Computed properties of AgSO3 (C2/m)

This crystal was derived from AgSeO3 (C2/m; itself a constructed crystal) by replacing Se by S.

How was it computed?
r2SCAN+D3(BJ): meta-GGA DFT (VASP), gave the structure
rev-vdW-DF2: plane-wave DFT (VASP), relaxed for itself

Computing times, on virtual CPUs of a shared Intel Xeon server
Method | k-points | One run
r2SCAN+D3(BJ) (VASP) | 5×5×4 | 3.7 min on 1 CPU
rev-vdW-DF2 (VASP) | 5×5×4 | 3.5 min on 1 CPU
r2SCAN+rVV10 (VASP) | 5×5×4 | 6.9 min on 1 CPU
One run is the wall time to compute the 10-atom cell from scratch, at fixed geometry with those k-points, plus any analysis of its bands, orbitals and charges, which differs between methods.

The formation energy's elemental references include the S8 molecule.

What does the calculation predict?
Formation energy (eV/atom): r2SCAN+D3(BJ) gives −0.871, rev-vdW-DF2 gives −0.876
Volume per atom (Å³): r2SCAN+D3(BJ) gives 15.36, rev-vdW-DF2 gives 15.78

It has no band gap in r2SCAN+D3(BJ). Local-orbital LDA in the program SIESTA has no result, as it relaxes the crystal to another structure. SCAN+rVV10 in the program VASP has no result, as its relaxation didn't settle in 14 steps.

Where are the atoms?
The crystal is monoclinic, C2/m (No. 12), with a = 6.781 Å, b = 7.579 Å, c = 6.707 Å, β = 117.0°. Its sites are O 4i (0.304, 0, 0.204), 8j (0.043, 0.163, 0.292); S 4i (0.181, 0, 0.349); Ag 4e (1/4, 1/4, 0). Ag has 4 O at 2.16 to 2.27 Å; S has 3 O at 1.50 to 1.54 Å.